Relaxed structures from a DFT study of Ga on Si's site at the 90° Shockley partial in Si (Fd-3m)

They can include metastable forms and reference structures, such as a clean host or a free molecule. Learned potentials proposed many of the starting structures, and made any amorphous part.

The defect in the dipole's cell (GaSi575, charge +1), relaxed in r2SCAN:
576
Lattice="18.8602 -18.9094 0.0129 21.0645 18.9094 -0.0214 0 0 15.3992" pbc="T T T"
Si 19.637 -16.151 0.02
Si 21.829 -15.351 0.021
Si 15.063 -13.005 0.016
Si 21.737 -12.992 0.015
Si 17.287 -12.209 0.017
Si 23.924 -12.162 0.013
Si 10.55 -9.869 0.018
Si 17.26 -9.841 0.013
Si 23.9 -9.819 0.009
Si 19.486 -9.056 0.012
Si 19.521 -6.693 0.012
Si 26.133 -6.694 0.001
Si 8.263 -5.887 0.011
Si 15.071 -5.9 0.006
Si 21.749 -5.903 0.008
Si 28.347 -5.923 0.022
Si 28.397 -3.577 0.031
Si 34.816 -3.65 -0.005
Si 8.188 -3.512 0
Si 15.17 -3.532 0.005
Si 21.859 -3.542 0.008
Si 3.684 -2.759 0.021
Si 17.444 -2.759 0.005
Si 24.094 -2.752 0
Si 17.742 -0.408 0.013
Si 1.085 0.394 0.032
Si 19.981 0.394 -0.006
Si 20.264 2.745 0.006
Si 33.998 2.685 0.008
Si 7.341 2.789 0.003
Si 13.746 2.892 0.016
Si 22.512 3.54 0.006
Si 36.211 3.535 0.005
Si 15.956 3.602 0.007
Si 29.352 5.844 0.034
Si 16.019 5.939 0.01
Si 22.621 5.9 0.005
Si 31.605 6.639 0.002
Si 18.231 6.704 0.004
Si 24.864 6.676 0.008
Si 24.896 9.044 0.005
Si 11.645 9.064 -0.009
Si 18.253 9.052 0.007
Si 13.853 9.824 0.025
Si 20.461 9.844 0
Si 27.13 9.828 0.016
Si 20.427 12.201 -0.001
Si 27.107 12.204 0.003
Si 16.032 12.928 -0.006
Si 22.637 12.991 -0.003
Si 22.538 15.351 -0.005
Si 18.115 16.129 -0.007
Si 3.349 -0.4 0.083
Si 7.631 0.425 0.073
Si 29.32 3.456 0.052
Si 13.829 12.16 0.057
Si 30.606 -2.826 0.165
Si 13.351 0.61 0.263
Si 31.164 -0.587 0.726
Si 11.136 0.614 1.255
Si 33.362 -0.613 1.694
Si 11.722 -3.428 1.807
Si 10.578 2.865 1.761
Si 16.317 -16.151 1.942
Si 18.522 -15.35 1.946
Si 18.419 -12.991 1.939
Si 25.024 -12.96 1.924
Si 13.892 -12.261 1.939
Si 20.628 -12.202 1.938
Si 13.892 -9.867 1.931
Si 20.597 -9.844 1.934
Si 27.189 -9.818 1.908
Si 16.131 -9.067 1.94
Si 29.409 -9.093 1.927
Si 9.432 -9.044 1.945
Si 22.806 -9.044 1.935
Si 29.404 -6.771 1.933
Si 16.168 -6.689 1.942
Si 22.836 -6.693 1.932
Si 9.438 -6.639 1.932
Si 18.414 -5.91 1.937
Si 25.052 -5.909 1.926
Si 11.689 -5.827 1.871
Si 25.144 -3.557 1.928
Si 18.521 -3.545 1.941
Si 33.761 -2.905 1.939
Si 20.772 -2.754 1.93
Si 14.058 -2.704 1.909
Si 21.052 -0.402 1.912
Si 27.623 -0.428 1.884
Si 23.325 0.387 1.86
Si 37.71 0.399 1.917
Si 23.622 2.738 1.92
Si 4.076 2.759 1.936
Si 16.969 2.753 1.936
Si 32.726 3.374 1.929
Si 19.195 3.541 1.933
Si 25.913 3.489 1.917
Si 6.229 3.606 1.906
Si 12.713 3.727 1.921
Si 32.717 5.792 1.922
Si 19.301 5.897 1.93
Si 25.988 5.867 1.923
Si 12.736 6.035 1.931
Si 14.952 6.735 1.935
Si 21.524 6.693 1.929
Si 8.344 6.767 1.864
Si 28.266 9.035 1.943
Si 14.956 9.065 1.946
Si 21.56 9.054 1.928
Si 17.16 9.838 1.932
Si 23.784 9.843 1.927
Si 17.124 12.181 1.933
Si 23.76 12.208 1.925
Si 19.317 12.983 1.926
Si 25.983 13.006 1.928
Si 19.215 15.335 1.92
Si 21.404 16.14 1.918
Si 21.083 18.498 1.926
Si 31.6 -6.009 2.02
Si 4.836 -3.537 1.95
Si 27.36 -2.784 1.957
Si 7.061 -2.709 1.957
Si 14.531 -0.375 2.01
Si 4.481 0.412 2.002
Si 16.748 0.397 1.961
Si 30.376 2.641 2.029
Si 28.245 6.64 1.968
Si 31.577 -3.68 2.088
Si 6.793 -0.343 2.108
Si 29.815 0.33 2.359
Si 11.235 -0.344 3.462
Si 34.273 0.335 3.692
Si 9.47 3.681 3.696
Si 26.091 -9.069 3.84
Si 12.776 -9.036 3.848
Si 12.794 -6.635 3.826
Si 24.078 -2.76 3.848
Si 10.662 -2.651 3.755
Si 24.297 -0.404 3.823
Si 36.578 -0.419 3.795
Si 1.103 0.402 3.849
Si 26.516 0.368 3.773
Si 33.983 2.7 3.829
Si 13.687 2.78 3.827
Si 22.523 3.537 3.844
Si 36.208 3.528 3.838
Si 22.631 5.901 3.848
Si 9.45 6.006 3.766
Si 24.876 6.682 3.844
Si 24.913 9.059 3.847
Si 27.149 12.254 3.849
Si 22.627 12.982 3.848
Si 22.522 15.339 3.844
Si 18.114 16.141 3.843
Si 19.644 -16.148 3.87
Si 21.833 -15.346 3.872
Si 15.062 -13.014 3.859
Si 21.732 -12.994 3.863
Si 17.285 -12.217 3.862
Si 23.926 -12.196 3.858
Si 10.548 -9.875 3.864
Si 17.262 -9.85 3.86
Si 23.891 -9.852 3.856
Si 19.487 -9.063 3.858
Si 19.522 -6.701 3.857
Si 26.096 -6.741 3.85
Si 28.311 -6.037 3.854
Si 15.055 -5.873 3.864
Si 21.747 -5.907 3.856
Si 8.326 -5.806 3.865
Si 28.333 -3.728 3.865
Si 21.852 -3.55 3.852
Si 34.823 -3.621 3.887
Si 15.13 -3.496 3.87
Si 8.314 -3.391 3.856
Si 3.66 -2.768 3.865
Si 17.423 -2.746 3.867
Si 3.336 -0.409 3.871
Si 17.725 -0.395 3.921
Si 13.432 0.422 3.902
Si 19.996 0.392 3.869
Si 20.274 2.745 3.854
Si 26.986 2.697 3.876
Si 7.295 2.89 3.858
Si 15.903 3.549 3.857
Si 29.354 5.822 3.916
Si 15.996 5.902 3.859
Si 31.607 6.63 3.855
Si 18.212 6.681 3.853
Si 11.644 6.771 3.853
Si 18.243 9.032 3.853
Si 11.64 9.092 3.859
Si 13.86 9.813 3.878
Si 20.451 9.833 3.853
Si 27.15 9.863 3.858
Si 13.844 12.137 3.909
Si 20.419 12.19 3.851
Si 16.028 12.947 3.867
Si 30.467 -2.864 4.026
Si 29.323 3.423 3.977
Si 7.704 0.601 4.123
Si 29.897 -0.618 4.559
Si 9.908 0.604 5.124
Si 27.682 -0.615 5.531
Si 10.447 2.848 5.629
Si 11.712 -3.438 5.74
Si 33.419 -0.434 5.717
Si 37.706 0.393 5.711
Si 8.357 6.747 5.716
Si 21.108 18.507 5.748
Si 16.296 -16.158 5.789
Si 18.507 -15.361 5.794
Si 18.41 -13 5.791
Si 25.022 -12.946 5.797
Si 13.938 -12.211 5.785
Si 20.62 -12.211 5.79
Si 20.586 -9.854 5.787
Si 13.914 -9.834 5.772
Si 27.195 -9.829 5.76
Si 9.431 -9.051 5.79
Si 16.149 -9.052 5.782
Si 22.795 -9.063 5.78
Si 29.402 -9.066 5.794
Si 16.181 -6.683 5.779
Si 22.817 -6.716 5.782
Si 29.399 -6.743 5.801
Si 9.437 -6.65 5.787
Si 31.606 -6.003 5.842
Si 18.425 -5.909 5.781
Si 25.027 -5.946 5.776
Si 11.683 -5.835 5.764
Si 4.821 -3.552 5.782
Si 25.088 -3.61 5.779
Si 18.534 -3.549 5.78
Si 27.296 -2.898 5.77
Si 20.783 -2.754 5.779
Si 33.708 -2.798 5.785
Si 7.032 -2.711 5.772
Si 14.02 -2.699 5.819
Si 21.063 -0.403 5.788
Si 4.32 0.405 5.823
Si 16.59 0.403 5.845
Si 23.298 0.402 5.768
Si 16.956 2.746 5.784
Si 4.079 2.77 5.785
Si 23.6 2.752 5.779
Si 19.19 3.533 5.776
Si 25.873 3.526 5.778
Si 32.857 3.503 5.788
Si 6.237 3.627 5.802
Si 12.66 3.581 5.754
Si 12.705 5.927 5.763
Si 19.299 5.892 5.777
Si 25.973 5.893 5.779
Si 32.781 5.877 5.776
Si 14.918 6.69 5.784
Si 21.525 6.683 5.774
Si 28.228 6.665 5.81
Si 14.941 9.031 5.798
Si 21.56 9.045 5.775
Si 28.259 9.05 5.787
Si 17.15 9.808 5.778
Si 23.784 9.831 5.773
Si 17.127 12.151 5.776
Si 23.756 12.197 5.77
Si 19.313 12.982 5.773
Si 25.976 12.994 5.771
Si 19.219 15.341 5.769
Si 21.409 16.143 5.77
Si 31.58 -3.679 5.896
Si 6.528 -0.377 5.884
Si 14.268 -0.337 5.947
Si 30.631 2.679 5.888
Si 31.237 0.372 6.181
Si 9.815 -0.376 7.31
Si 26.756 0.335 7.534
Si 10.412 -2.684 7.598
Si 24.443 -0.409 7.636
Si 34.518 0.364 7.608
Si 9.466 3.673 7.588
Si 9.442 5.996 7.642
Si 19.639 -16.152 7.72
Si 21.83 -15.351 7.721
Si 15.067 -13.001 7.716
Si 21.736 -12.992 7.715
Si 17.289 -12.207 7.717
Si 23.923 -12.163 7.713
Si 10.55 -9.868 7.718
Si 17.261 -9.84 7.713
Si 23.899 -9.821 7.709
Si 12.785 -9.056 7.699
Si 19.487 -9.055 7.712
Si 26.108 -9.038 7.686
Si 12.816 -6.67 7.676
Si 19.52 -6.693 7.712
Si 26.13 -6.698 7.7
Si 8.263 -5.886 7.71
Si 15.071 -5.899 7.706
Si 21.748 -5.904 7.708
Si 28.343 -5.93 7.721
Si 28.387 -3.585 7.73
Si 34.81 -3.637 7.686
Si 8.189 -3.513 7.7
Si 15.17 -3.532 7.705
Si 21.854 -3.543 7.709
Si 3.686 -2.759 7.722
Si 17.443 -2.759 7.705
Si 24.088 -2.753 7.701
Si 17.74 -0.409 7.713
Si 36.728 -0.414 7.665
Si 1.088 0.395 7.731
Si 19.978 0.394 7.695
Si 20.261 2.744 7.705
Si 27.02 2.695 7.665
Si 34.009 2.7 7.717
Si 7.34 2.788 7.702
Si 13.746 2.892 7.716
Si 29.329 3.434 7.744
Si 22.51 3.54 7.704
Si 36.222 3.542 7.707
Si 15.955 3.601 7.707
Si 29.359 5.831 7.72
Si 16.018 5.938 7.71
Si 22.619 5.9 7.704
Si 31.608 6.639 7.701
Si 11.648 6.738 7.683
Si 18.23 6.702 7.703
Si 24.862 6.677 7.705
Si 18.254 9.049 7.705
Si 24.896 9.044 7.703
Si 11.645 9.061 7.69
Si 13.854 9.82 7.723
Si 20.461 9.843 7.699
Si 27.129 9.832 7.712
Si 20.428 12.2 7.697
Si 27.106 12.206 7.701
Si 16.027 12.936 7.689
Si 22.637 12.99 7.696
Si 22.541 15.35 7.694
Si 18.11 16.13 7.69
Si 3.351 -0.401 7.783
Si 7.631 0.425 7.773
Si 13.831 12.153 7.754
Si 30.601 -2.852 7.854
Si 13.351 0.609 7.963
Si 31.144 -0.607 8.361
Si 11.136 0.614 8.955
Si 33.348 -0.61 9.374
Si 11.722 -3.428 9.507
Si 10.579 2.865 9.461
Si 16.317 -16.151 9.646
Si 18.523 -15.35 9.646
Si 18.418 -12.991 9.64
Si 25.024 -12.96 9.623
Si 13.892 -12.26 9.64
Si 20.628 -12.202 9.638
Si 13.892 -9.867 9.631
Si 20.597 -9.843 9.634
Si 27.189 -9.82 9.607
Si 16.131 -9.067 9.64
Si 29.408 -9.095 9.626
Si 9.432 -9.044 9.643
Si 22.806 -9.044 9.635
Si 29.403 -6.775 9.632
Si 16.167 -6.689 9.642
Si 22.836 -6.692 9.633
Si 9.438 -6.64 9.631
Si 18.414 -5.911 9.638
Si 25.052 -5.909 9.625
Si 11.689 -5.827 9.57
Si 25.144 -3.556 9.628
Si 18.52 -3.545 9.641
Si 33.754 -2.903 9.63
Si 20.771 -2.755 9.631
Si 14.058 -2.704 9.609
Si 21.047 -0.402 9.614
Si 27.6 -0.424 9.568
Si 23.317 0.388 9.565
Si 37.715 0.399 9.614
Si 23.62 2.738 9.617
Si 4.076 2.758 9.636
Si 16.969 2.753 9.636
Si 32.726 3.376 9.634
Si 19.195 3.54 9.633
Si 25.91 3.491 9.613
Si 6.229 3.606 9.606
Si 12.714 3.727 9.621
Si 32.717 5.794 9.623
Si 19.301 5.896 9.629
Si 25.987 5.869 9.619
Si 12.736 6.035 9.631
Si 14.952 6.736 9.635
Si 21.524 6.692 9.628
Si 8.344 6.766 9.563
Si 28.265 9.036 9.634
Si 14.956 9.065 9.646
Si 21.56 9.053 9.627
Si 17.16 9.838 9.627
Si 23.784 9.842 9.626
Si 17.124 12.181 9.624
Si 23.76 12.208 9.624
Si 19.317 12.983 9.622
Si 25.984 13.005 9.627
Si 19.215 15.335 9.615
Si 21.404 16.139 9.617
Si 21.086 18.498 9.626
Si 31.601 -6.017 9.715
Si 4.837 -3.538 9.65
Si 27.36 -2.782 9.656
Si 7.062 -2.71 9.657
Si 14.531 -0.375 9.71
Si 4.481 0.411 9.702
Si 16.749 0.397 9.662
Si 30.372 2.648 9.729
Si 28.244 6.641 9.652
Si 31.576 -3.693 9.783
Si 6.793 -0.344 9.808
Si 29.791 0.338 9.994
Si 11.235 -0.344 11.162
Si 34.26 0.323 11.393
Si 9.471 3.681 11.396
Si 26.095 -9.067 11.539
Si 12.775 -9.036 11.548
Si 12.794 -6.635 11.526
Si 24.08 -2.759 11.549
Si 10.661 -2.652 11.455
Si 24.302 -0.403 11.523
Si 36.572 -0.421 11.486
Si 1.103 0.401 11.549
Si 26.52 0.372 11.473
Si 33.97 2.689 11.538
Si 13.687 2.781 11.527
Si 22.525 3.536 11.544
Si 36.199 3.522 11.54
Si 22.632 5.902 11.548
Si 9.451 6.007 11.466
Si 24.877 6.682 11.544
Si 24.913 9.058 11.546
Si 20.419 12.191 11.549
Si 27.15 12.251 11.548
Si 22.627 12.981 11.547
Si 22.521 15.339 11.543
Si 18.116 16.141 11.537
Si 19.644 -16.148 11.572
Si 21.834 -15.346 11.572
Si 15.058 -13.017 11.56
Si 21.732 -12.993 11.563
Si 17.283 -12.219 11.563
Si 23.928 -12.195 11.558
Si 10.548 -9.875 11.564
Si 17.26 -9.852 11.56
Si 23.892 -9.85 11.556
Si 19.486 -9.064 11.559
Si 19.522 -6.702 11.557
Si 26.098 -6.737 11.55
Si 28.317 -6.032 11.553
Si 15.055 -5.874 11.564
Si 21.747 -5.907 11.556
Si 8.326 -5.807 11.565
Si 28.342 -3.722 11.563
Si 34.825 -3.63 11.574
Si 15.13 -3.496 11.57
Si 21.853 -3.55 11.552
Si 8.314 -3.392 11.556
Si 3.66 -2.769 11.566
Si 17.422 -2.746 11.567
Si 3.336 -0.409 11.572
Si 17.726 -0.395 11.623
Si 13.432 0.423 11.602
Si 19.998 0.392 11.573
Si 20.275 2.745 11.554
Si 26.982 2.706 11.571
Si 7.296 2.891 11.557
Si 15.904 3.55 11.557
Si 29.345 5.839 11.603
Si 15.996 5.904 11.559
Si 31.604 6.629 11.555
Si 18.212 6.682 11.553
Si 11.645 6.771 11.552
Si 18.243 9.034 11.55
Si 11.64 9.093 11.558
Si 13.86 9.816 11.578
Si 20.451 9.833 11.552
Si 27.152 9.859 11.555
Si 13.843 12.142 11.611
Si 16.031 12.94 11.558
Si 30.484 -2.86 11.712
Si 29.307 3.45 11.667
Si 7.704 0.601 11.823
Si 29.931 -0.608 12.174
Si 9.908 0.604 12.823
Si 27.718 -0.611 13.21
Si 10.448 2.849 13.329
Si 11.712 -3.438 13.439
Si 33.424 -0.481 13.41
Si 37.697 0.389 13.409
Si 8.359 6.749 13.415
Si 21.102 18.507 13.447
Si 16.291 -16.161 13.489
Si 18.503 -15.362 13.493
Si 18.408 -13.002 13.491
Si 25.023 -12.945 13.497
Si 13.931 -12.218 13.485
Si 20.619 -12.212 13.489
Si 20.586 -9.855 13.487
Si 13.911 -9.837 13.472
Si 27.197 -9.825 13.46
Si 9.43 -9.052 13.491
Si 16.146 -9.055 13.482
Si 22.795 -9.062 13.48
Si 29.406 -9.061 13.494
Si 9.436 -6.65 13.486
Si 16.18 -6.684 13.479
Si 22.819 -6.715 13.482
Si 29.403 -6.736 13.501
Si 31.61 -5.986 13.545
Si 18.424 -5.91 13.481
Si 25.03 -5.942 13.475
Si 11.682 -5.836 13.464
Si 4.821 -3.553 13.482
Si 25.098 -3.606 13.478
Si 18.534 -3.549 13.48
Si 27.307 -2.889 13.468
Si 20.784 -2.755 13.479
Si 33.739 -2.817 13.483
Si 7.032 -2.711 13.472
Si 14.019 -2.699 13.518
Si 21.07 -0.404 13.49
Si 4.32 0.406 13.523
Si 16.59 0.403 13.546
Si 23.31 0.4 13.473
Si 16.957 2.747 13.484
Si 4.079 2.771 13.484
Si 23.602 2.751 13.48
Si 19.192 3.534 13.476
Si 25.874 3.526 13.48
Si 32.824 3.482 13.487
Si 6.239 3.628 13.501
Si 12.66 3.582 13.454
Si 12.705 5.928 13.463
Si 19.299 5.894 13.477
Si 25.973 5.893 13.479
Si 32.773 5.866 13.477
Si 14.918 6.693 13.484
Si 21.527 6.684 13.474
Si 28.227 6.666 13.511
Si 14.94 9.034 13.499
Si 21.56 9.046 13.474
Si 28.258 9.05 13.488
Si 17.151 9.809 13.477
Si 23.785 9.83 13.473
Si 17.127 12.151 13.474
Si 23.756 12.197 13.469
Si 19.313 12.981 13.472
Si 25.977 12.991 13.471
Si 19.216 15.34 13.467
Si 21.408 16.143 13.468
Si 31.584 -3.657 13.6
Si 6.528 -0.376 13.584
Si 14.267 -0.337 13.647
Si 30.564 2.713 13.577
Ga 31.221 0.405 13.909
Si 9.814 -0.376 15.01
Si 26.798 0.332 15.231
Si 10.412 -2.684 15.297
Si 24.47 -0.409 15.337
Si 34.508 0.348 15.299
Si 9.466 3.674 15.287
Si 9.442 5.998 15.342
Si 12.784 -9.056 15.399
Si 26.11 -9.035 15.386
Si 12.816 -6.67 15.375
Si 36.723 -0.418 15.366
Si 27.024 2.698 15.369
Si 11.648 6.739 15.383
